Relaxed structures: CaAl2As2

Shear strain was applied to CaAl2As2 between [1-100] and [11-20]. The strain is the decrease of the right angle between them, in hundredths of a radian. Indices refer to the conventional cell of the ordered crystal (R-3m). Only the atoms relaxed in the strained cells.

CaAl2As2 (R-3m), relaxed in HSE06 (VASP):
{"group": "R-3m", "cell": {"a": 3.972, "c": 25.551}, "sites": [["Al", "6c", 0, 0, 0.4499], ["As", "6c", 0, 0, 0.2574], ["Ca", "3a", 0, 0, 0]]}

CaAl2As2 (R-3m), relaxed in PBEsol (Quantum ESPRESSO):
{"group": "R-3m", "cell": {"a": 3.96, "c": 25.336}, "sites": [["Al", "6c", 0, 0, 0.4495], ["As", "6c", 0, 0, 0.2585], ["Ca", "3a", 0, 0, 0]]}

CaAl2As2 (R-3m), relaxed in r2SCAN-L (VASP):
{"group": "R-3m", "cell": {"a": 3.969, "c": 25.407}, "sites": [["Al", "6c", 0, 0, 0.4498], ["As", "6c", 0, 0, 0.2578], ["Ca", "3a", 0, 0, 0]]}

CaAl2As2 (R-3m), relaxed in LDA (SIESTA):
{"group": "R-3m", "cell": {"a": 3.937, "c": 25.038}, "sites": [["Al", "6c", 0, 0, 0.4492], ["As", "6c", 0, 0, 0.2594], ["Ca", "3a", 0, 0, 0]]}

CaAl2As2 (R-3m), +1.8% shear strain between [1-100] and [11-20], relaxed in HSE06 (VASP):
{"group": "P-1", "cell": {"a": 3.942, "b": 3.973, "c": 8.814, "alpha": 77.11, "beta": 77.15, "gamma": 60.78}, "sites": [["Al", "2i", 0.4498, 0.4497, 0.6503], ["As", "2i", 0.2574, 0.2559, 0.228], ["Ca", "1a", 0, 0, 0]]}

CaAl2As2 (R-3m), +1.8% shear strain between [1-100] and [11-20], relaxed in PBEsol (Quantum ESPRESSO):
{"group": "P-1", "cell": {"a": 3.93, "b": 3.961, "c": 8.744, "alpha": 77.05, "beta": 77.08, "gamma": 60.78}, "sites": [["Al", "2i", 0.4494, 0.4486, 0.6513], ["As", "2i", 0.2585, 0.2575, 0.2246], ["Ca", "1a", 0, 0, 0]]}

CaAl2As2 (R-3m), +1.8% shear strain between [1-100] and [11-20], relaxed in r2SCAN (VASP):
{"group": "P-1", "cell": {"a": 3.946, "b": 3.978, "c": 8.801, "alpha": 77.08, "beta": 77.11, "gamma": 60.78}, "sites": [["Al", "2i", 0.4496, 0.4496, 0.6507], ["As", "2i", 0.2576, 0.2562, 0.2275], ["Ca", "1a", 0, 0, 0]]}

CaAl2As2 (R-3m), +1.8% shear strain between [1-100] and [11-20], relaxed in r2SCAN-L (VASP):
{"group": "P-1", "cell": {"a": 3.938, "b": 3.969, "c": 8.769, "alpha": 77.06, "beta": 77.09, "gamma": 60.78}, "sites": [["Al", "2i", 0.4492, 0.4476, 0.6506], ["As", "2i", 0.2581, 0.2579, 0.2267], ["Ca", "1a", 0, 0, 0]]}

CaAl2As2 (R-3m), +1.8% shear strain between [1-100] and [11-20], relaxed in LDA (SIESTA):
{"group": "P-1", "cell": {"a": 3.907, "b": 3.938, "c": 8.646, "alpha": 76.98, "beta": 77.01, "gamma": 60.78}, "sites": [["Al", "2i", 0.4491, 0.4481, 0.6523], ["As", "2i", 0.2594, 0.2585, 0.222], ["Ca", "1a", 0, 0, 0]]}

CaAl2As2 (R-3m), +3.6% shear strain between [1-100] and [11-20], relaxed in HSE06 (VASP):
{"group": "P-1", "cell": {"a": 3.911, "b": 3.973, "c": 8.81, "alpha": 77.24, "beta": 77.32, "gamma": 61.56}, "sites": [["Al", "2i", 0.4494, 0.4496, 0.6503], ["As", "2i", 0.2575, 0.2545, 0.2281], ["Ca", "1a", 0, 0, 0]]}

CaAl2As2 (R-3m), +3.6% shear strain between [1-100] and [11-20], relaxed in PBEsol (Quantum ESPRESSO):
{"group": "P-1", "cell": {"a": 3.899, "b": 3.961, "c": 8.74, "alpha": 77.18, "beta": 77.25, "gamma": 61.56}, "sites": [["Al", "2i", 0.4491, 0.4478, 0.6513], ["As", "2i", 0.2586, 0.2565, 0.2247], ["Ca", "1a", 0, 0, 0]]}

CaAl2As2 (R-3m), +3.6% shear strain between [1-100] and [11-20], relaxed in r2SCAN (VASP):
{"group": "P-1", "cell": {"a": 3.916, "b": 3.978, "c": 8.796, "alpha": 77.21, "beta": 77.28, "gamma": 61.56}, "sites": [["Al", "2i", 0.4493, 0.4495, 0.6507], ["As", "2i", 0.2577, 0.2548, 0.2275], ["Ca", "1a", 0, 0, 0]]}

CaAl2As2 (R-3m), +3.6% shear strain between [1-100] and [11-20], relaxed in r2SCAN-L (VASP):
{"group": "P-1", "cell": {"a": 3.907, "b": 3.969, "c": 8.765, "alpha": 77.19, "beta": 77.26, "gamma": 61.56}, "sites": [["Al", "2i", 0.4492, 0.4478, 0.6505], ["As", "2i", 0.258, 0.2564, 0.2267], ["Ca", "1a", 0, 0, 0]]}

CaAl2As2 (R-3m), +3.6% shear strain between [1-100] and [11-20], relaxed in LDA (SIESTA):
{"group": "P-1", "cell": {"a": 3.876, "b": 3.938, "c": 8.641, "alpha": 77.11, "beta": 77.18, "gamma": 61.56}, "sites": [["Al", "2i", 0.4487, 0.4471, 0.6523], ["As", "2i", 0.2595, 0.2577, 0.222], ["Ca", "1a", 0, 0, 0]]}

CaAl2As2 (R-3m), +5.4% shear strain between [1-100] and [11-20], relaxed in HSE06 (VASP):
{"group": "P-1", "cell": {"a": 3.88, "b": 3.974, "c": 8.805, "alpha": 77.37, "beta": 77.48, "gamma": 62.34}, "sites": [["Al", "2i", 0.4489, 0.4495, 0.6503], ["As", "2i", 0.2576, 0.2531, 0.2282], ["Ca", "1a", 0, 0, 0]]}

CaAl2As2 (R-3m), +5.4% shear strain between [1-100] and [11-20], relaxed in PBEsol (Quantum ESPRESSO):
{"group": "P-1", "cell": {"a": 3.868, "b": 3.962, "c": 8.735, "alpha": 77.31, "beta": 77.42, "gamma": 62.34}, "sites": [["Al", "2i", 0.4486, 0.4471, 0.6513], ["As", "2i", 0.2588, 0.2554, 0.2248], ["Ca", "1a", 0, 0, 0]]}

CaAl2As2 (R-3m), +5.4% shear strain between [1-100] and [11-20], relaxed in r2SCAN (VASP):
{"group": "P-1", "cell": {"a": 3.885, "b": 3.979, "c": 8.792, "alpha": 77.34, "beta": 77.45, "gamma": 62.34}, "sites": [["Al", "2i", 0.4488, 0.4495, 0.6507], ["As", "2i", 0.2578, 0.2535, 0.2276], ["Ca", "1a", 0, 0, 0]]}

CaAl2As2 (R-3m), +5.4% shear strain between [1-100] and [11-20], relaxed in r2SCAN-L (VASP):
{"group": "P-1", "cell": {"a": 3.876, "b": 3.97, "c": 8.76, "alpha": 77.32, "beta": 77.43, "gamma": 62.34}, "sites": [["Al", "2i", 0.4489, 0.4482, 0.6504], ["As", "2i", 0.258, 0.2547, 0.2268], ["Ca", "1a", 0, 0, 0]]}

CaAl2As2 (R-3m), +5.4% shear strain between [1-100] and [11-20], relaxed in LDA (SIESTA):
{"group": "P-1", "cell": {"a": 3.846, "b": 3.939, "c": 8.636, "alpha": 77.24, "beta": 77.35, "gamma": 62.34}, "sites": [["Al", "2i", 0.448, 0.446, 0.6524], ["As", "2i", 0.2597, 0.2567, 0.2222], ["Ca", "1a", 0, 0, 0]]}
